Relaxed structures from a DFT study of an interstitial O2 molecule in amorphous In-Ga-Zn oxide (In:Ga:Zn = 3:1:1)

They can include metastable forms and reference structures, such as a clean host or a free molecule. Learned potentials proposed many of the starting structures, and made any amorphous part.

A periodic cell (Ga14In42O100Zn14, net moment 2 μB), relaxed in r2SCAN:
170
Lattice="13.011 0 0 0 13.011 0 0 0 13.011" pbc="T T T"
Zn 1.134 8.159 0.096
O 5.112 9.768 0.139
In 6.137 0.819 0.458
In 1.298 2.833 0.519
O 12.607 9.313 0.458
In 11.112 3.401 0.797
O 2.535 4.635 0.772
Ga 3.61 10.796 0.82
In 8.835 11.333 0.756
Zn 6.556 8.678 0.891
O 12.723 0.176 0.957
In 4.327 3.495 1.041
O 6.197 5.079 1.098
In 0.171 11.233 1.203
In 7.587 3.475 1.331
O 12.71 5.745 1.286
Zn 10.806 8.918 1.294
O 9.45 4.593 1.512
O 2.187 11.82 1.466
O 10.081 1.668 1.557
O 10.719 10.941 1.603
O 4.865 12.32 1.554
O 11.91 6.557 1.69
O 8.027 9.602 1.699
O 7.707 12.848 1.713
O 5.831 2.344 1.845
O 1.601 7.634 1.877
O 12.798 2.82 1.988
O 2.666 2.167 2.064
Zn 11.684 0.883 2.326
In 2.288 5.868 2.524
O 5.871 7.704 2.529
O 3.47 9.758 2.535
In 3.185 0.195 2.648
Ga 5.789 5.882 2.74
O 4.134 4.974 2.934
Zn 8.873 1.168 2.959
O 10.43 8.693 3.221
O 0.085 10.461 3.17
In 6.313 12.212 3.229
O 7.972 3.102 3.304
Ga 4.862 9.002 3.383
In 1.684 9.061 3.443
In 1.236 2.556 3.716
In 8.212 8.882 3.69
In 10.927 10.747 3.698
O 1.427 4.575 3.837
In 9.64 4.309 3.885
O 6.15 10.239 3.893
O 11.456 5.281 3.972
O 8.796 6.532 3.994
O 11.759 12.828 3.957
O 4.698 0.213 4.145
Zn 10.691 7.062 4.139
O 1.69 0.452 4.25
O 8.939 10.802 4.32
O 7.769 0.307 4.425
O 6.16 5.334 4.444
O 9.99 2.192 4.498
O 1.721 7.221 4.58
In 0.515 11.816 4.875
In 4.421 4.26 4.976
In 0.21 5.707 5.067
O 4.357 8.544 5.096
In 7.725 2.265 5.227
O 3.12 2.561 5.243
O 1.546 10.043 5.367
In 11.341 1.109 5.618
Ga 4.462 1.229 5.612
O 0.047 2.455 5.551
O 7.368 8.374 5.637
In 7.605 6.179 5.712
O 11.944 7.363 5.719
Ga 8.342 11.879 5.678
O 8.556 4.195 5.808
O 11.762 10.654 5.766
O 5.695 2.617 5.966
In 5.685 9.846 6.076
In 2.986 7.541 6.29
O 6.601 11.759 6.324
O 3.62 5.49 6.419
In 0.01 9.046 6.402
O 9.867 12.741 6.444
In 1.69 1.307 6.473
O 0.12 12.935 6.78
O 3.536 0.377 6.982
O 0.709 5.174 6.997
O 10.935 4.756 7.109
O 8.92 10.543 7.218
O 8.039 2.015 7.321
Ga 9.48 3.632 7.342
O 9.003 6.755 7.34
Ga 10.68 11.017 7.26
O 6.547 5.424 7.441
O 10.81 2.188 7.499
In 12.546 3.517 7.505
In 11.096 6.723 7.537
O 1.372 8.03 7.555
O 4.054 10.367 7.593
In 8.299 8.677 7.665
In 2.514 4.525 7.909
O 11.29 9.089 7.855
In 6.454 3.331 7.98
O 4.274 7.532 8.016
O 1.471 2.672 8.083
O 6.428 9.461 8.099
Zn 6.734 11.43 8.236
In 9.463 0.745 8.327
Ga 3.642 12.044 8.293
Ga 5.059 5.942 8.45
O 4.514 4.123 8.733
O 10.996 11.998 8.841
Zn 0.025 12.585 8.755
O 8.524 4.047 8.896
Ga 4.646 9.124 8.909
O 1.971 11.998 9.153
O 8.042 12.466 9.244
In 8.038 5.991 9.336
O 5.23 12.207 9.333
O 11.915 6.908 9.502
O 12.394 3.724 9.628
O 2.293 5.719 9.614
In 1.461 7.668 9.596
Ga 11.569 8.758 9.632
O 8.815 7.895 9.662
O 6.074 6.355 9.936
Zn 6.53 0.561 10.027
O 6.334 2.465 9.956
O 12.736 0.9 10.143
O 3.287 1.837 10.114
O 3.014 9.013 10.097
In 1.263 2.383 10.219
O 0.219 9.354 10.221
O 9.482 1.666 10.265
Zn 11.255 2.346 10.338
In 9.469 11.627 10.522
O 5.444 9.233 10.604
Ga 4.651 2.891 10.709
Zn 8.179 3.117 10.812
O 10.503 9.761 10.771
In 1.947 10.77 10.882
In 12.566 5.354 10.963
O 8.043 5.04 11.449
In 5.76 11.069 11.465
In 8.673 8.628 11.573
Zn 3.285 0.576 11.717
O 1.116 3.964 11.671
In 2.688 5.492 11.747
O 0.973 6.849 11.657
O 4.551 4.383 11.788
Ga 4.029 8.712 11.811
Zn 12.089 10.114 11.811
O 7.992 10.54 11.822
O 6.669 12.841 11.787
O 0.251 11.641 11.878
O 3.671 11.733 11.888
In 6.014 5.947 11.994
Ga 12.768 0.457 12.115
O 1.484 1.288 12.161
O 11.558 1.995 12.263
O 11.055 4.878 12.282
O 4.126 6.97 12.301
O 10.036 12.397 12.309
O 4.545 1.893 12.472
Zn 9.595 1.218 12.569
O 7.944 2.29 12.671
O 7.388 7.373 12.709
O 2.496 9.531 12.658
In 9.308 5.943 12.899
O 10.132 7.823 12.858

A periodic cell (Ga14In42O100Zn14, net moment 2 μB), relaxed in HSE06:
170
Lattice="13.011 0 0 0 13.011 0 0 0 13.011" pbc="T T T"
Zn 1.134 8.158 0.101
O 5.102 9.77 0.132
In 6.139 0.819 0.468
In 1.323 2.853 0.522
O 12.6 9.32 0.461
In 11.116 3.374 0.788
O 2.568 4.634 0.768
Ga 3.607 10.791 0.822
In 8.809 11.328 0.759
O 12.696 0.125 0.94
Zn 6.542 8.66 0.896
In 4.344 3.499 1.051
O 6.194 5.073 1.108
In 0.196 11.214 1.197
In 7.596 3.483 1.337
Zn 10.777 8.928 1.3
O 12.71 5.686 1.363
O 9.462 4.573 1.477
O 2.193 11.819 1.471
O 10.091 1.657 1.566
O 10.677 10.926 1.614
O 4.856 12.333 1.565
O 11.955 6.556 1.654
O 7.997 9.609 1.709
O 7.689 12.839 1.719
O 5.846 2.352 1.832
O 1.605 7.621 1.888
O 12.813 2.8 1.96
O 2.668 2.168 2.07
Zn 11.699 0.867 2.318
In 2.303 5.862 2.518
O 5.822 7.701 2.523
O 3.458 9.751 2.543
In 3.176 0.2 2.649
Ga 5.782 5.884 2.744
Zn 8.87 1.183 2.969
O 4.132 4.974 2.951
O 10.393 8.696 3.247
O 0.085 10.463 3.162
In 6.295 12.235 3.237
O 7.988 3.105 3.306
Ga 4.854 9.01 3.394
In 1.675 9.057 3.445
In 1.245 2.565 3.719
In 8.211 8.965 3.697
In 10.939 10.75 3.695
O 1.398 4.583 3.8
In 9.646 4.312 3.907
O 6.136 10.261 3.893
O 11.464 5.278 3.998
O 8.823 6.428 4.008
O 11.763 12.828 3.968
O 4.684 0.229 4.143
O 1.683 0.457 4.242
Zn 10.674 7.057 4.164
O 8.958 10.849 4.315
O 7.749 0.325 4.435
O 6.153 5.347 4.448
O 9.987 2.192 4.512
O 1.714 7.234 4.59
In 0.511 11.823 4.879
In 4.432 4.271 4.99
In 0.216 5.712 5.061
O 4.361 8.562 5.112
In 7.73 2.275 5.236
O 3.117 2.579 5.241
O 1.52 10.046 5.355
O 0.048 2.448 5.55
In 11.338 1.114 5.619
Ga 4.45 1.248 5.607
O 7.395 8.374 5.594
In 7.619 6.17 5.702
O 11.947 7.361 5.738
Ga 8.349 11.9 5.679
O 8.561 4.18 5.829
O 11.765 10.654 5.768
O 5.694 2.624 5.961
In 5.697 9.849 6.071
In 2.986 7.546 6.287
O 6.617 11.743 6.323
O 3.589 5.499 6.394
In 0.01 9.042 6.403
In 1.685 1.321 6.472
O 9.867 12.75 6.456
O 0.136 12.941 6.776
O 3.525 0.389 6.971
O 0.705 5.153 6.973
O 10.926 4.754 7.185
O 8.935 10.53 7.202
O 8.027 2.014 7.331
O 9.005 6.774 7.335
Ga 10.685 11.018 7.26
Ga 9.474 3.624 7.362
O 6.55 5.435 7.422
O 10.809 2.186 7.498
In 12.544 3.518 7.512
In 11.092 6.723 7.54
O 1.379 8.037 7.552
O 4.074 10.38 7.589
In 8.302 8.681 7.653
In 2.51 4.54 7.9
O 11.31 9.095 7.859
In 6.451 3.345 7.981
O 4.267 7.529 8.018
O 1.476 2.686 8.08
O 6.432 9.445 8.074
Zn 6.729 11.425 8.236
In 9.457 0.745 8.329
Ga 3.645 12.052 8.282
Ga 5.072 5.948 8.44
O 4.513 4.144 8.688
O 10.992 11.994 8.842
Zn 0.035 12.587 8.754
O 8.49 4.058 8.892
Ga 4.641 9.128 8.896
O 1.983 11.983 9.149
O 8.056 12.45 9.25
In 8.04 5.998 9.332
O 5.232 12.218 9.316
O 11.899 6.902 9.502
O 12.418 3.714 9.637
O 2.269 5.717 9.607
In 1.474 7.671 9.591
Ga 11.58 8.752 9.63
O 8.789 7.9 9.658
O 6.32 2.462 9.949
O 6.085 6.336 9.928
Zn 6.538 0.551 10.028
O 12.769 0.904 10.147
O 3.283 1.856 10.136
O 3.009 9.015 10.091
O 9.485 1.685 10.242
In 1.271 2.396 10.22
O 0.226 9.334 10.225
Zn 11.272 2.327 10.34
In 9.465 11.598 10.522
O 5.425 9.262 10.589
Ga 4.662 2.871 10.746
Zn 8.173 3.119 10.811
O 10.509 9.747 10.769
In 1.958 10.768 10.875
In 12.588 5.349 10.954
O 8.063 5.056 11.445
In 5.749 11.069 11.477
In 8.659 8.613 11.57
Zn 3.277 0.582 11.735
O 1.139 3.967 11.673
In 2.7 5.49 11.732
O 0.982 6.838 11.655
O 4.563 4.387 11.779
Ga 4.026 8.716 11.8
Zn 12.104 10.114 11.802
O 7.986 10.52 11.82
O 6.636 12.838 11.797
O 0.269 11.639 11.859
O 3.664 11.733 11.886
In 6.019 5.948 11.984
Ga 12.789 0.454 12.117
O 1.483 1.304 12.181
O 11.549 1.969 12.263
O 11.101 4.875 12.293
O 4.13 6.969 12.26
O 9.98 12.381 12.305
O 4.548 1.897 12.49
Zn 9.592 1.208 12.578
O 7.948 2.299 12.679
O 7.362 7.38 12.691
O 2.497 9.529 12.653
In 9.343 5.92 12.878
O 10.093 7.815 12.873

A periodic cell (Ga14In42O100Zn14, charge -1, net moment 1 μB), relaxed in r2SCAN:
170
Lattice="13.011 0 0 0 13.011 0 0 0 13.011" pbc="T T T"
O 5.102 9.765 0.142
Zn 1.113 8.098 0.159
In 6.191 0.838 0.457
In 1.314 2.76 0.515
O 12.635 9.309 0.463
O 2.557 4.54 0.693
Ga 3.603 10.799 0.813
In 8.863 11.327 0.767
O 12.679 0.14 0.941
In 11.265 3.581 0.876
Zn 6.556 8.684 0.892
In 4.357 3.481 1.05
O 6.173 5.083 1.093
O 12.082 6.444 1.246
In 0.188 11.224 1.202
In 7.622 3.521 1.321
Zn 10.878 8.844 1.3
O 12.764 5.319 1.375
O 2.198 11.862 1.435
O 9.467 4.645 1.512
O 10.152 1.804 1.605
O 10.736 10.902 1.59
O 4.902 12.331 1.553
O 7.987 9.639 1.728
O 7.761 12.871 1.718
O 5.879 2.354 1.842
O 1.751 7.635 1.912
O 2.719 2.162 2.08
O 12.896 2.699 2.075
Zn 11.743 0.941 2.339
In 2.05 5.717 2.357
O 5.849 7.721 2.522
O 3.473 9.833 2.557
In 3.216 0.185 2.661
Ga 5.696 5.902 2.711
O 4.043 5.005 2.88
Zn 8.912 1.198 2.953
O 10.437 8.681 3.205
O 0.103 10.454 3.167
In 6.343 12.215 3.222
O 7.982 3.113 3.298
Ga 4.853 9.022 3.377
In 1.711 9.067 3.466
In 8.216 8.866 3.693
In 10.936 10.74 3.683
In 1.282 2.552 3.752
In 9.64 4.306 3.885
O 11.461 5.258 3.944
O 6.137 10.252 3.913
O 1.51 4.588 3.96
O 8.777 6.556 3.995
O 11.767 12.83 3.951
Zn 10.7 7.033 4.071
O 4.727 0.222 4.153
O 1.716 0.44 4.271
O 8.948 10.787 4.32
O 7.793 0.305 4.422
O 6.094 5.349 4.415
O 9.983 2.197 4.525
O 1.501 7.373 4.754
In 4.326 4.302 4.919
In 0.511 11.819 4.882
In 0.168 5.707 5.093
O 4.317 8.555 5.084
In 7.714 2.264 5.218
O 3.119 2.559 5.256
O 1.57 10.093 5.383
In 11.344 1.103 5.618
Ga 4.473 1.24 5.618
O 0.056 2.445 5.568
O 7.337 8.372 5.637
In 7.564 6.172 5.69
O 11.85 7.338 5.732
O 11.768 10.628 5.746
Ga 8.357 11.871 5.679
O 8.537 4.204 5.798
O 5.694 2.629 5.959
In 5.667 9.852 6.076
In 2.957 7.568 6.317
In 0.031 8.979 6.311
O 6.614 11.759 6.327
O 3.584 5.517 6.405
O 9.882 12.73 6.446
In 1.69 1.287 6.492
O 0.111 12.931 6.795
O 3.547 0.381 6.989
O 0.689 5.176 7.019
O 10.921 4.755 7.11
O 8.927 10.535 7.21
O 8.048 2.019 7.315
Ga 9.466 3.631 7.332
O 8.968 6.745 7.342
Ga 10.698 10.987 7.259
O 6.527 5.425 7.424
O 10.808 2.191 7.483
In 12.535 3.511 7.515
In 11.058 6.723 7.563
O 1.357 8.067 7.593
O 4.049 10.369 7.6
In 8.285 8.674 7.652
O 11.297 9.099 7.848
In 2.505 4.526 7.899
In 6.446 3.335 7.965
O 4.284 7.545 8.008
O 1.475 2.666 8.087
O 6.425 9.471 8.102
Zn 6.754 11.434 8.237
In 9.488 0.752 8.329
Ga 3.644 12.046 8.303
Ga 5.049 5.944 8.444
O 4.505 4.125 8.708
O 11.004 11.996 8.836
Zn 0.012 12.581 8.773
O 8.512 4.051 8.889
Ga 4.648 9.127 8.918
O 1.974 12.009 9.168
O 8.06 12.476 9.245
In 8.032 5.993 9.341
O 5.24 12.207 9.33
O 11.905 6.924 9.513
O 12.402 3.731 9.623
O 2.315 5.735 9.596
In 1.447 7.67 9.617
Ga 11.567 8.781 9.623
O 8.81 7.904 9.652
O 6.343 2.466 9.945
O 6.067 6.363 9.924
Zn 6.543 0.564 10.017
O 3.301 1.824 10.115
O 3.013 9.013 10.105
O 12.717 0.904 10.16
In 1.267 2.361 10.215
O 0.215 9.351 10.243
O 9.511 1.683 10.263
Zn 11.256 2.412 10.419
O 5.444 9.233 10.614
In 9.489 11.679 10.551
Ga 4.667 2.871 10.717
Zn 8.204 3.123 10.824
O 10.501 9.793 10.762
In 1.938 10.76 10.892
In 12.565 5.352 10.979
O 8.034 5.055 11.457
In 5.763 11.069 11.474
In 8.655 8.652 11.553
Zn 3.314 0.562 11.716
O 1.119 3.934 11.651
In 2.702 5.46 11.707
O 0.987 6.827 11.667
O 4.574 4.38 11.757
Ga 4.016 8.705 11.822
Zn 12.085 10.093 11.826
O 8.004 10.57 11.834
O 6.657 12.848 11.777
O 0.241 11.632 11.867
O 3.674 11.717 11.886
In 6.023 5.953 11.99
Ga 12.76 0.45 12.115
O 10.961 4.797 12.131
O 1.503 1.24 12.152
O 11.638 2.06 12.331
O 4.12 6.956 12.284
O 10.039 12.459 12.338
O 4.568 1.886 12.474
Zn 9.69 1.298 12.683
O 7.97 2.294 12.684
O 7.378 7.401 12.696
O 2.481 9.516 12.674
O 10.121 7.871 12.822
In 9.373 5.968 12.879

A periodic cell (Ga14In42O100Zn14, charge -1, net moment 1 μB), relaxed in HSE06:
170
Lattice="13.011 0 0 0 13.011 0 0 0 13.011" pbc="T T T"
O 5.09 9.773 0.147
Zn 1.104 8.093 0.155
In 6.195 0.836 0.476
In 1.348 2.79 0.523
O 12.634 9.325 0.451
O 2.595 4.55 0.695
In 11.277 3.547 0.85
Ga 3.593 10.79 0.819
In 8.841 11.304 0.775
O 12.645 0.09 0.918
Zn 6.543 8.673 0.914
In 4.375 3.484 1.076
O 6.168 5.074 1.1
O 12.088 6.399 1.192
In 0.215 11.211 1.196
In 7.633 3.533 1.329
Zn 10.879 8.85 1.301
O 12.736 5.283 1.356
O 2.206 11.872 1.435
O 9.489 4.623 1.494
O 10.168 1.795 1.625
O 10.703 10.897 1.599
O 4.898 12.347 1.568
O 7.746 12.85 1.727
O 5.902 2.363 1.839
O 7.968 9.634 1.755
O 1.721 7.618 1.919
O 2.731 2.168 2.088
O 12.917 2.672 2.051
Zn 11.765 0.919 2.334
In 2.079 5.718 2.357
O 5.766 7.717 2.507
O 3.446 9.822 2.563
In 3.213 0.192 2.662
Ga 5.685 5.906 2.711
Zn 8.901 1.162 2.946
O 4.042 4.996 2.91
O 10.495 8.691 3.212
O 0.119 10.467 3.157
In 6.324 12.219 3.237
O 8.02 3.092 3.294
Ga 4.833 9.035 3.394
In 1.692 9.057 3.467
In 8.24 8.874 3.713
In 10.952 10.734 3.68
In 1.286 2.557 3.753
In 9.721 4.178 3.892
O 1.436 4.592 3.904
O 6.112 10.268 3.919
O 11.423 5.264 3.991
O 8.72 6.717 3.99
O 11.781 12.819 3.963
Zn 10.658 7.035 4.099
O 4.717 0.239 4.151
O 1.716 0.446 4.267
O 8.973 10.776 4.339
O 7.778 0.3 4.432
O 6.116 5.344 4.399
O 9.994 2.14 4.536
O 1.511 7.369 4.746
In 4.369 4.309 4.944
In 0.518 11.82 4.884
In 0.172 5.726 5.086
O 4.305 8.578 5.102
In 7.717 2.262 5.216
O 3.122 2.585 5.25
O 1.539 10.084 5.378
In 11.361 1.073 5.639
Ga 4.459 1.257 5.61
O 0.055 2.435 5.564
In 7.58 6.186 5.669
O 11.859 7.335 5.75
O 7.307 8.394 5.671
Ga 8.364 11.859 5.686
O 8.585 4.215 5.758
O 11.772 10.634 5.758
O 5.701 2.628 5.95
In 5.673 9.851 6.084
In 2.954 7.576 6.312
In 0.02 8.985 6.329
O 6.628 11.742 6.33
O 3.558 5.529 6.374
In 1.687 1.306 6.489
O 9.875 12.729 6.463
O 0.126 12.94 6.791
O 3.535 0.395 6.977
O 0.688 5.146 6.986
O 10.917 4.756 7.189
O 8.938 10.521 7.223
O 8.052 2.049 7.304
Ga 9.459 3.634 7.331
O 8.965 6.765 7.342
Ga 10.699 10.982 7.269
O 6.524 5.421 7.368
O 10.81 2.191 7.471
In 12.535 3.51 7.519
In 11.047 6.731 7.564
O 1.356 8.058 7.587
O 4.056 10.381 7.599
In 8.258 8.679 7.656
In 2.503 4.543 7.884
O 11.317 9.103 7.856
In 6.443 3.353 7.968
O 4.274 7.543 8.014
O 1.485 2.679 8.083
O 6.416 9.481 8.121
Zn 6.744 11.443 8.242
In 9.483 0.76 8.327
Ga 3.645 12.057 8.292
Ga 5.075 5.953 8.412
O 4.505 4.152 8.653
O 11.001 11.998 8.842
Zn 0.02 12.584 8.777
O 8.476 4.07 8.869
Ga 4.639 9.136 8.914
O 1.983 11.997 9.161
In 8.055 6.002 9.348
O 5.234 12.23 9.315
O 8.07 12.48 9.252
O 11.88 6.917 9.513
O 12.437 3.72 9.628
O 2.272 5.722 9.588
In 1.458 7.673 9.609
Ga 11.57 8.772 9.627
O 8.794 7.911 9.656
O 6.333 2.468 9.94
O 6.093 6.337 9.899
Zn 6.543 0.558 10.028
O 3.299 1.847 10.144
O 3.003 9.014 10.1
O 12.754 0.915 10.166
O 9.515 1.718 10.227
In 1.279 2.383 10.217
O 0.217 9.334 10.241
Zn 11.275 2.4 10.421
In 9.476 11.651 10.549
O 5.414 9.259 10.614
Ga 4.682 2.854 10.759
Zn 8.206 3.129 10.827
O 10.503 9.784 10.764
In 1.951 10.759 10.882
In 12.588 5.349 10.962
O 8.059 5.074 11.46
In 5.75 11.066 11.499
In 8.637 8.636 11.559
Zn 3.309 0.571 11.741
O 1.137 3.94 11.663
O 4.585 4.392 11.738
In 2.713 5.459 11.69
O 0.995 6.818 11.654
Ga 4.009 8.71 11.821
Zn 12.1 10.113 11.808
O 7.992 10.549 11.834
O 0.267 11.638 11.843
O 6.618 12.846 11.793
O 3.666 11.719 11.884
In 6.026 5.959 11.97
Ga 12.792 0.454 12.115
O 10.993 4.778 12.111
O 1.507 1.265 12.179
O 4.121 6.955 12.241
O 11.624 2.033 12.33
O 9.97 12.441 12.333
O 4.575 1.897 12.499
Zn 9.688 1.279 12.706
O 7.98 2.305 12.698
O 7.334 7.418 12.677
O 2.48 9.515 12.671
O 10.08 7.859 12.84
In 9.422 5.94 12.867

A periodic cell (Ga14In42O100Zn14, charge -2), relaxed in r2SCAN:
170
Lattice="13.011 0 0 0 13.011 0 0 0 13.011" pbc="T T T"
Zn 1.143 8.096 0.135
O 5.116 9.788 0.158
In 6.197 0.861 0.482
O 2.585 4.384 0.475
O 12.65 9.311 0.48
In 1.257 2.587 0.712
In 11.237 3.633 0.825
Ga 3.606 10.821 0.832
In 8.863 11.344 0.785
Zn 6.572 8.701 0.899
O 12.792 0.261 0.975
In 4.396 3.498 0.952
O 12.972 5.245 1.037
O 6.176 5.115 1.113
In 0.173 11.276 1.223
In 7.624 3.548 1.348
Zn 10.868 8.874 1.319
O 9.46 4.699 1.545
O 2.2 11.89 1.46
O 10.13 1.827 1.598
O 10.762 10.937 1.592
O 4.893 12.342 1.599
O 8.016 9.635 1.732
O 7.754 12.879 1.733
O 5.871 2.388 1.859
O 1.555 7.571 1.953
In 1.876 5.581 2.111
O 2.699 2.168 2.19
O 12.805 2.704 2.255
Zn 11.717 0.977 2.364
O 5.86 7.744 2.531
O 3.426 9.773 2.509
In 3.209 0.188 2.729
O 3.919 5.095 2.742
Ga 5.603 5.926 2.706
Zn 8.92 1.243 2.978
O 10.431 8.682 3.221
O 0.099 10.464 3.164
O 7.981 3.156 3.321
In 6.344 12.24 3.264
Ga 4.831 9.041 3.363
In 1.683 9.033 3.484
In 8.176 8.862 3.711
In 10.919 10.745 3.693
In 1.239 2.588 3.834
In 9.649 4.347 3.935
O 11.486 5.332 3.903
O 6.112 10.264 3.906
O 1.59 4.665 3.999
O 11.735 12.838 3.956
O 8.715 6.582 4.063
O 4.723 0.25 4.197
Zn 10.642 7.068 4.187
O 1.692 0.441 4.325
O 8.916 10.801 4.283
O 7.81 0.332 4.424
O 5.845 5.419 4.463
O 9.979 2.252 4.55
In 3.918 4.517 4.848
O 1.398 7.447 4.897
In 0.484 11.813 4.894
O 4.237 8.605 5.048
In 7.653 2.288 5.221
O 3.085 2.596 5.246
In 0.152 5.716 5.163
O 1.555 10.107 5.389
In 11.322 1.121 5.628
Ga 4.455 1.308 5.642
O 0.023 2.479 5.6
In 7.41 6.167 5.718
O 7.269 8.38 5.657
O 11.758 10.621 5.722
Ga 8.364 11.861 5.68
O 8.436 4.24 5.801
O 11.785 7.322 5.822
O 5.704 2.59 6.041
In 5.626 9.841 6.1
In 0.023 8.953 6.311
O 6.609 11.764 6.289
In 2.955 7.622 6.387
O 9.879 12.733 6.447
In 1.66 1.285 6.491
O 3.439 5.532 6.585
O 0.073 12.934 6.8
O 10.875 4.728 6.927
O 3.525 0.433 7.009
O 8.954 10.515 7.142
O 0.611 5.227 7.156
O 8.072 2.055 7.313
Ga 9.42 3.63 7.314
O 8.92 6.75 7.342
Ga 10.713 10.987 7.26
O 10.791 2.181 7.496
O 6.401 5.468 7.51
In 12.472 3.519 7.571
In 11.009 6.633 7.636
O 4.066 10.472 7.621
O 1.365 8.145 7.657
In 8.265 8.691 7.659
O 4.534 7.744 7.794
In 6.399 3.375 7.948
O 11.351 9.185 7.863
O 1.407 2.643 8.062
O 6.471 9.592 8.135
In 2.363 4.593 8.223
Zn 6.718 11.53 8.206
In 9.46 0.761 8.327
Ga 3.643 12.133 8.35
Ga 4.842 6.042 8.547
O 4.457 4.042 8.816
O 10.984 12.013 8.846
Zn 12.974 12.591 8.763
O 8.507 4.099 8.878
Ga 4.705 9.211 8.917
O 1.957 12.094 9.21
In 7.91 6.019 9.301
O 8.057 12.468 9.25
O 3.021 6.233 9.447
O 5.242 12.244 9.378
O 11.888 6.964 9.527
O 12.024 3.873 9.59
Ga 11.618 8.816 9.615
In 1.534 7.78 9.657
O 8.775 7.905 9.655
O 6.382 2.472 9.917
O 5.987 6.462 9.948
Zn 6.566 0.588 10.063
O 12.71 0.933 10.149
O 3.432 1.649 10.083
In 1.413 2.173 10.125
O 3.074 9.149 10.105
O 9.447 1.647 10.282
O 0.243 9.404 10.294
Zn 11.186 2.423 10.42
O 1.562 4.232 10.394
Ga 4.661 2.941 10.545
O 5.49 9.247 10.633
In 9.491 11.699 10.565
Zn 8.183 3.153 10.808
O 10.523 9.803 10.765
In 1.943 10.828 10.927
In 12.527 5.318 11.005
O 7.931 5.059 11.435
In 5.792 11.082 11.487
In 2.813 5.476 11.565
O 1.06 6.808 11.566
In 8.717 8.66 11.554
O 4.654 4.369 11.721
Zn 3.384 0.583 11.775
Ga 4.046 8.734 11.825
O 6.694 12.848 11.816
Zn 12.085 10.108 11.858
O 8.034 10.568 11.855
O 0.221 11.68 11.915
O 3.68 11.732 11.941
In 6.018 5.987 11.992
Ga 12.72 0.497 12.112
O 1.495 1.35 12.118
O 10.783 4.856 12.081
O 11.558 2.025 12.314
O 4.124 6.99 12.342
O 10.056 12.463 12.358
O 4.597 1.896 12.481
Zn 9.64 1.305 12.681
O 7.948 2.324 12.702
O 7.408 7.418 12.705
O 2.484 9.519 12.672
O 0.154 4.272 12.915
In 9.246 5.986 12.871
O 10.148 7.851 12.87
